Relaxed point defects in ErPt7 (Fm-3m)

Each is one defect in a periodic cell, named by the atoms that it adds and removes. Nearby atoms may have rearranged, and its site needn't be the most stable one. Unless it was free, the lattice is the bulk crystal's, which may come from another functional.

One Pt vacancy (Er6Pt41), relaxed in r2SCAN:
47
Lattice="8.0078 4.0039 -4.0039 4.0039 -8.0078 -4.0039 -8.0078 4.0039 -4.0039" pbc="T T T"
Pt 4.018 -1.989 -10.014
Pt 1.992 0.037 -9.996
Pt 4.014 0.065 -8.073
Pt 0.007 -3.996 -8.003
Pt 8.001 -3.999 -8
Pt -1.992 -1.988 -7.971
Pt 2.025 -1.984 -8.017
Pt 5.996 -1.992 -8.025
Pt 9.986 -1.993 -7.983
Er 0 0 -8.008
Pt 1.992 1.988 -8.045
Pt -0.007 3.996 -8.013
Er -4.004 -3.872 -7.876
Pt 3.99 -6.01 -5.993
Pt -1.978 -3.979 -5.997
Pt 2.012 -4.021 -5.996
Pt 5.983 -4.013 -5.988
Pt 0.026 -2.004 -6.004
Pt 4.004 -2.002 -6.006
Pt 7.982 -2 -6.008
Pt -1.992 -0.037 -6.02
Pt 2.025 0.009 -6.024
Pt 5.996 0.017 -6.016
Pt 9.986 -0.025 -6.014
Pt -4.018 1.989 -6.002
Pt 0 2.019 -5.989
Pt 4.018 2.006 -6.018
Pt -2.002 4.004 -6.006
Pt 2.027 3.985 -6.038
Er -4.004 -0.131 -4.135
Er 0 -4.004 -4.004
Pt -1.978 -2.011 -4.029
Pt 2.012 -2.012 -3.987
Pt 5.983 -2.02 -3.995
Pt 0.007 -0.005 -4.012
Er 4.004 0.003 -4.001
Pt -6.006 2.002 -4.004
Pt -2.027 1.969 -4.022
Pt 2.002 2.002 -4.004
Pt 6.031 2.035 -3.985
Er 0 4.001 -4.007
Pt 3.994 -4.069 -3.939
Pt -4.004 1.941 -2.063
Pt -2.002 0 -2.002
Pt 1.977 0.018 -1.969
Pt 4.004 1.985 -2.019
Pt 0 -1.941 -1.941
